Relaxed structures from a DFT study of O3 adsorbed on hydroxylated monoclinic HfO2(-111), with 2.3 terminal OH and 2.3 bridging OH per nm²

They can include metastable forms and reference structures, such as a clean host or a free molecule. Learned potentials proposed many of the starting structures, and made any amorphous part.

A slab (H12Hf36O81), relaxed in r2SCAN+rVV10 with the first 45 atoms held:
129
Lattice="11.8704 0 0 -4.9449 11.0328 0 0 0 28" pbc="T T F"
H 5.751 0.775 5.004
H 0.148 4.439 5
H 6.411 8.122 5.001
O 6.536 0.742 5.556
O 0.933 4.409 5.553
O 7.196 8.091 5.554
H 7.313 2.317 5.789
H 1.708 5.995 5.787
H -3.897 9.674 5.787
O 7.827 3.063 6.194
O 2.221 6.74 6.193
O -3.384 10.418 6.194
O 10.59 0.437 6.717
O 4.985 4.115 6.717
O -0.62 7.793 6.717
O 4.18 0.523 6.891
O -1.425 4.201 6.891
O 4.84 7.878 6.891
O 1.743 1.992 7.309
Hf 9.5 2.307 7.263
O 8.008 5.67 7.308
Hf 3.895 5.984 7.263
O 2.403 9.348 7.307
Hf -1.71 9.662 7.263
Hf 6.26 0.164 7.485
O 8.253 0.694 7.528
Hf 3.756 2.563 7.468
Hf 0.655 3.841 7.484
O 2.648 4.372 7.528
Hf -1.849 6.241 7.467
Hf 6.92 7.519 7.484
O -2.957 8.05 7.527
Hf 4.416 9.918 7.467
Hf 0.508 0.409 7.787
Hf 6.774 4.087 7.787
Hf 1.168 7.764 7.787
O 5.817 2.115 8.188
O 0.213 5.793 8.187
O 6.478 9.47 8.187
O -0.555 2.245 8.378
O 5.71 5.923 8.378
O 0.104 9.6 8.378
O 8.502 3.201 8.729
O 2.897 6.879 8.728
O -2.708 10.556 8.728
O 3.697 2.761 9.434
O -1.909 6.443 9.434
O 4.362 10.122 9.434
O 6.61 0.147 9.791
O 1.007 3.823 9.784
O 7.276 7.508 9.791
O 0.206 0.296 9.94
O 6.471 3.977 9.937
O 0.863 7.657 9.941
Hf 5.492 1.976 10.295
Hf -0.113 5.653 10.292
Hf 6.151 9.333 10.296
Hf -0.268 2.275 10.545
Hf 5.997 5.954 10.545
O 4.225 0.412 10.621
O -1.381 4.088 10.615
O 4.886 7.768 10.614
Hf 0.389 9.634 10.574
O 9.626 1.678 10.68
O 4.022 5.36 10.674
Hf 2.904 7.175 10.749
O -1.589 9.035 10.682
Hf 8.511 3.492 10.752
Hf -2.692 10.851 10.754
Hf 8.358 0.117 10.985
Hf 2.756 3.8 10.978
Hf -2.849 7.47 10.987
O 2.432 9.152 11.35
O 1.769 1.791 11.356
O 8.036 5.468 11.356
O 7.234 1.951 11.505
O 1.629 5.631 11.495
O -3.971 9.311 11.524
O 4.554 3.009 11.841
O -1.058 6.677 11.841
O 5.206 10.347 11.846
O -0.28 2.539 12.575
O 5.989 6.218 12.576
O 0.37 9.877 12.606
O 8.803 3.52 12.925
O 3.2 7.193 12.914
O -2.386 10.889 12.945
O 2.423 3.67 13.065
O -3.188 7.331 13.083
O 3.088 11.017 13.08
Hf 1.467 1.687 13.503
Hf 7.739 5.356 13.508
Hf 2.121 9.032 13.502
O -0.009 5.056 13.738
O 5.587 1.394 13.771
Hf 7.588 1.92 13.812
Hf 4.5 3.231 13.8
Hf 1.985 5.601 13.802
Hf -1.106 6.875 13.802
O 6.272 8.747 13.778
Hf -3.608 9.292 13.785
Hf 5.149 10.562 13.807
O 0.231 0.092 13.959
Hf -1.262 3.461 14.039
O 6.51 3.774 13.998
Hf 5.002 7.147 14.033
O 0.903 7.434 14.003
Hf -0.608 10.84 14.123
O 9.666 1.562 14.408
O 4.058 5.251 14.409
O -1.554 8.88 14.388
O 3.252 1.728 14.557
O -2.343 5.337 14.577
O 3.929 9.009 14.56
O 0.419 2.705 15.099
O 6.674 6.37 15.103
O 1.15 10.05 15.077
H 0.937 3.458 15.495
H 7.182 7.109 15.519
H 1.644 10.784 15.521
O 7.321 1.354 15.745
O 1.701 4.995 15.726
O -3.875 8.653 15.757
O -3.086 10.962 16.113
H -3.036 8.502 16.204
H 8.11 1.329 16.293
H 2.489 4.957 16.273
O -0.928 10.903 16.427
O 2.819 0.014 16.924

A slab (H12Hf36O81), relaxed in r2SCAN+rVV10 with the first 45 atoms held:
129
Lattice="11.8704 0 0 -4.9449 11.0328 0 0 0 28" pbc="T T F"
H 5.751 0.775 5.004
H 0.148 4.439 5
H 6.411 8.122 5.001
O 6.536 0.742 5.556
O 0.933 4.409 5.553
O 7.196 8.091 5.554
H 7.313 2.317 5.789
H 1.708 5.995 5.787
H -3.897 9.674 5.787
O 7.827 3.063 6.194
O 2.221 6.74 6.193
O -3.384 10.418 6.194
O 10.59 0.437 6.717
O 4.985 4.115 6.717
O -0.62 7.793 6.717
O 4.18 0.523 6.891
O -1.425 4.201 6.891
O 4.84 7.878 6.891
O 1.743 1.992 7.309
Hf 9.5 2.307 7.263
O 8.008 5.67 7.308
Hf 3.895 5.984 7.263
O 2.403 9.348 7.307
Hf -1.71 9.662 7.263
Hf 6.26 0.164 7.485
O 8.253 0.694 7.528
Hf 3.756 2.563 7.468
Hf 0.655 3.841 7.484
O 2.648 4.372 7.528
Hf -1.849 6.241 7.467
Hf 6.92 7.519 7.484
O -2.957 8.05 7.527
Hf 4.416 9.918 7.467
Hf 0.508 0.409 7.787
Hf 6.774 4.087 7.787
Hf 1.168 7.764 7.787
O 5.817 2.115 8.188
O 0.213 5.793 8.187
O 6.478 9.47 8.187
O -0.555 2.245 8.378
O 5.71 5.923 8.378
O 0.104 9.6 8.378
O 8.502 3.201 8.729
O 2.897 6.879 8.728
O -2.708 10.556 8.728
O 3.699 2.765 9.434
O -1.907 6.442 9.436
O 4.36 10.121 9.434
O 6.614 0.147 9.785
O 1.006 3.828 9.793
O 7.276 7.503 9.788
O 0.205 0.299 9.94
O 6.468 3.976 9.937
O 0.868 7.655 9.939
Hf 5.493 1.976 10.295
Hf -0.121 5.659 10.306
Hf 6.154 9.333 10.296
Hf 5.996 5.955 10.537
Hf 0.393 9.632 10.546
O 4.226 0.413 10.617
Hf -0.269 2.279 10.561
O -1.382 4.089 10.62
O 4.885 7.77 10.612
O 9.626 1.679 10.676
O 4.017 5.359 10.67
Hf 2.908 7.175 10.748
O -1.583 9.037 10.675
Hf -2.698 10.848 10.748
Hf 8.514 3.49 10.755
Hf 8.362 0.117 10.985
Hf 2.755 3.795 10.981
Hf -2.84 7.472 10.993
O 1.772 1.792 11.35
O 8.025 5.468 11.353
O 2.433 9.151 11.357
O 7.237 1.949 11.503
O 1.634 5.631 11.51
O -3.972 9.306 11.505
O 4.551 3.007 11.844
O 5.212 10.36 11.849
O -1.055 6.682 11.858
O -0.285 2.528 12.596
O 5.964 6.208 12.572
O 0.386 9.895 12.576
O 8.809 3.514 12.928
O 3.204 7.204 12.917
O -2.402 10.871 12.919
O 2.426 3.656 13.079
O -3.188 7.337 13.085
O 3.091 11.017 13.086
Hf 1.472 1.669 13.498
Hf 7.706 5.353 13.486
Hf 2.131 9.038 13.509
O 5.599 1.392 13.736
O -0.012 5.058 13.73
O 6.253 8.743 13.744
Hf 7.597 1.926 13.806
Hf 4.491 3.206 13.806
Hf 1.986 5.606 13.782
Hf -3.62 9.277 13.802
Hf 5.156 10.569 13.813
Hf -1.113 6.888 13.851
O 0.244 0.084 14.001
O 6.499 3.769 13.999
Hf 5.001 7.151 14.041
O 0.911 7.45 13.982
Hf -0.594 10.827 14.036
Hf -1.252 3.476 14.089
O 9.668 1.564 14.427
O 4.043 5.246 14.411
O -1.544 8.925 14.405
O -2.388 5.335 14.522
O 3.269 1.658 14.567
O 3.922 9.019 14.576
O 0.47 2.672 15.085
O 6.676 6.386 15.093
O 1.081 10.069 15.099
H 0.978 3.411 15.502
H 7.199 7.135 15.487
H 1.595 10.818 15.502
O 7.299 1.343 15.734
O 1.693 5.032 15.733
O 7.977 8.668 15.728
O -0.721 6.519 16.225
H 8.087 1.304 16.282
H 2.48 5.027 16.286
H -3.097 8.626 16.263
O -1.073 4.365 16.461
O -0.995 5.523 16.979

A slab (H12Hf36O81), relaxed in r2SCAN+rVV10 with the first 45 atoms held:
129
Lattice="11.8704 0 0 -4.9449 11.0328 0 0 0 28" pbc="T T F"
H 5.751 0.775 5.004
H 0.148 4.439 5
H 6.411 8.122 5.001
O 6.536 0.742 5.556
O 0.933 4.409 5.553
O 7.196 8.091 5.554
H 7.313 2.317 5.789
H 1.708 5.995 5.787
H -3.897 9.674 5.787
O 7.827 3.063 6.194
O 2.221 6.74 6.193
O -3.384 10.418 6.194
O 10.59 0.437 6.717
O 4.985 4.115 6.717
O -0.62 7.793 6.717
O 4.18 0.523 6.891
O -1.425 4.201 6.891
O 4.84 7.878 6.891
O 1.743 1.992 7.309
Hf 9.5 2.307 7.263
O 8.008 5.67 7.308
Hf 3.895 5.984 7.263
O 2.403 9.348 7.307
Hf -1.71 9.662 7.263
Hf 6.26 0.164 7.485
O 8.253 0.694 7.528
Hf 3.756 2.563 7.468
Hf 0.655 3.841 7.484
O 2.648 4.372 7.528
Hf -1.849 6.241 7.467
Hf 6.92 7.519 7.484
O -2.957 8.05 7.527
Hf 4.416 9.918 7.467
Hf 0.508 0.409 7.787
Hf 6.774 4.087 7.787
Hf 1.168 7.764 7.787
O 5.817 2.115 8.188
O 0.213 5.793 8.187
O 6.478 9.47 8.187
O -0.555 2.245 8.378
O 5.71 5.923 8.378
O 0.104 9.6 8.378
O 8.502 3.201 8.729
O 2.897 6.879 8.728
O -2.708 10.556 8.728
O 3.696 2.759 9.435
O -1.909 6.442 9.433
O 4.36 10.118 9.434
O 6.611 0.149 9.793
O 1.006 3.823 9.785
O 7.274 7.504 9.789
O 0.205 0.298 9.937
O 6.47 3.974 9.937
O 0.864 7.657 9.941
Hf 5.49 1.976 10.296
Hf -0.114 5.655 10.293
Hf 6.154 9.332 10.296
Hf -0.27 2.274 10.544
Hf 5.997 5.952 10.546
O 4.226 0.413 10.627
O -1.38 4.089 10.618
O 4.888 7.767 10.622
Hf 0.39 9.633 10.573
O 9.623 1.68 10.673
Hf 8.512 3.495 10.749
O 4.02 5.358 10.669
Hf 2.906 7.173 10.749
O -1.585 9.037 10.682
Hf -2.694 10.85 10.755
Hf 8.361 0.115 10.984
Hf 2.755 3.799 10.98
Hf -2.85 7.472 10.985
O 1.765 1.791 11.357
O 8.034 5.467 11.353
O 2.435 9.149 11.352
O 7.236 1.952 11.513
O 1.631 5.631 11.497
O -3.968 9.312 11.505
O 4.555 3.015 11.843
O -1.058 6.68 11.84
O 5.213 10.362 11.844
O -0.292 2.523 12.578
O 5.98 6.195 12.579
O 0.382 9.881 12.605
O 8.8 3.519 12.92
O 3.2 7.194 12.918
O -2.394 10.893 12.951
O 2.419 3.665 13.068
O -3.198 7.321 13.076
O 3.09 11.012 13.08
Hf 1.457 1.684 13.506
Hf 7.736 5.357 13.511
Hf 2.125 9.026 13.503
O -0.008 5.055 13.731
O 6.26 8.741 13.729
O 5.592 1.39 13.752
Hf 7.588 1.924 13.787
Hf 4.497 3.227 13.803
Hf 1.983 5.6 13.803
Hf -1.113 6.882 13.802
Hf -3.61 9.277 13.799
Hf 5.156 10.558 13.806
O 0.239 0.092 13.999
Hf -1.262 3.469 14.039
O 6.513 3.766 14.02
Hf 5.007 7.147 14.034
O 0.905 7.435 14.005
Hf -0.604 10.84 14.111
O -1.545 8.879 14.349
O 9.651 1.567 14.413
O 4.057 5.244 14.41
O 3.247 1.722 14.562
O -2.342 5.333 14.573
O 3.931 9.012 14.567
O 0.41 2.712 15.101
O 6.685 6.392 15.1
O 1.139 10.047 15.098
H 0.93 3.463 15.496
H 7.202 7.137 15.503
H 1.66 10.787 15.499
O 7.344 1.316 15.741
O 1.698 4.997 15.728
O -3.897 8.715 15.729
H 8.125 1.296 16.302
H 2.489 4.957 16.271
H -3.116 8.71 16.29
O -1.292 10.636 16.35
O 4.944 1.318 16.661
O 4.177 0.475 17.174

A slab (H12Hf36O81), relaxed in r2SCAN+rVV10 with the first 45 atoms held:
129
Lattice="11.8704 0 0 -4.9449 11.0328 0 0 0 28" pbc="T T F"
H 5.751 0.775 5.004
H 0.148 4.439 5
H 6.411 8.122 5.001
O 6.536 0.742 5.556
O 0.933 4.409 5.553
O 7.196 8.091 5.554
H 7.313 2.317 5.789
H 1.708 5.995 5.787
H -3.897 9.674 5.787
O 7.827 3.063 6.194
O 2.221 6.74 6.193
O -3.384 10.418 6.194
O 10.59 0.437 6.717
O 4.985 4.115 6.717
O -0.62 7.793 6.717
O 4.18 0.523 6.891
O -1.425 4.201 6.891
O 4.84 7.878 6.891
O 1.743 1.992 7.309
Hf 9.5 2.307 7.263
O 8.008 5.67 7.308
Hf 3.895 5.984 7.263
O 2.403 9.348 7.307
Hf -1.71 9.662 7.263
Hf 6.26 0.164 7.485
O 8.253 0.694 7.528
Hf 3.756 2.563 7.468
Hf 0.655 3.841 7.484
O 2.648 4.372 7.528
Hf -1.849 6.241 7.467
Hf 6.92 7.519 7.484
O -2.957 8.05 7.527
Hf 4.416 9.918 7.467
Hf 0.508 0.409 7.787
Hf 6.774 4.087 7.787
Hf 1.168 7.764 7.787
O 5.817 2.115 8.188
O 0.213 5.793 8.187
O 6.478 9.47 8.187
O -0.555 2.245 8.378
O 5.71 5.923 8.378
O 0.104 9.6 8.378
O 8.502 3.201 8.729
O 2.897 6.879 8.728
O -2.708 10.556 8.728
O 3.709 2.772 9.441
O -1.899 6.461 9.426
O 4.357 10.13 9.433
O 6.622 0.169 9.81
O 1.016 3.817 9.796
O 7.275 7.521 9.777
O 0.203 0.304 9.948
O 6.466 3.968 9.947
O 0.862 7.658 9.941
Hf 5.496 1.981 10.298
Hf -0.106 5.651 10.286
Hf 6.153 9.333 10.281
Hf 5.995 5.962 10.535
O 4.221 0.415 10.579
Hf -0.284 2.285 10.594
O -1.385 4.091 10.556
O 4.877 7.761 10.584
Hf 0.391 9.646 10.573
O 9.612 1.677 10.693
Hf 8.521 3.512 10.737
O 4.028 5.338 10.704
O -1.574 9.049 10.71
Hf 2.903 7.159 10.751
Hf -2.697 10.866 10.758
Hf 8.36 0.111 11.007
Hf 2.748 3.784 10.996
Hf -2.844 7.486 10.964
O 8.035 5.499 11.31
O 2.423 9.136 11.344
O 1.756 1.795 11.374
O 1.621 5.622 11.505
O -3.971 9.323 11.512
O 7.24 1.966 11.577
O -1.056 6.662 11.829
O 5.185 10.302 11.835
O 4.537 2.913 11.883
O -0.296 2.588 12.619
O 6.005 6.265 12.556
O 0.418 10.003 12.61
O 8.874 3.597 12.839
O 3.201 7.177 12.912
O -2.364 10.898 12.943
O 2.426 3.678 13.084
O -3.17 7.365 13.051
O 3.046 10.99 13.104
Hf 1.422 1.707 13.513
Hf 7.766 5.398 13.456
Hf 2.151 9.028 13.482
Hf 7.688 2.018 13.75
Hf 4.519 3.241 13.826
O 6.509 3.825 13.821
O -0.039 5.052 13.826
Hf 1.956 5.584 13.821
Hf -1.095 6.889 13.784
O 6.303 8.711 13.797
Hf -3.587 9.303 13.777
Hf 5.158 10.504 13.786
O 0.243 0.072 13.948
Hf 5.008 7.127 14.037
O 0.91 7.439 13.994
O 5.731 1.451 14.142
Hf -0.596 10.871 14.14
O 9.708 1.432 14.168
Hf -1.379 3.465 14.196
O 4.073 5.235 14.425
O -1.525 8.912 14.396
O 3.263 1.719 14.529
O -2.359 5.442 14.573
O 3.93 8.959 14.569
O 0.39 2.688 15.143
O 6.689 6.335 15.105
O 1.13 9.956 15.11
O 8.611 3.06 15.44
H 0.907 3.429 15.546
H 7.199 7.072 15.515
O 1.731 5.021 15.764
O -3.834 8.659 15.761
H 8.172 3.808 15.861
H 0.968 9.377 15.86
O -3.086 10.941 16.118
H -2.979 8.498 16.174
H 2.548 4.969 16.267
O -0.923 10.908 16.436
O 2.812 0 16.934
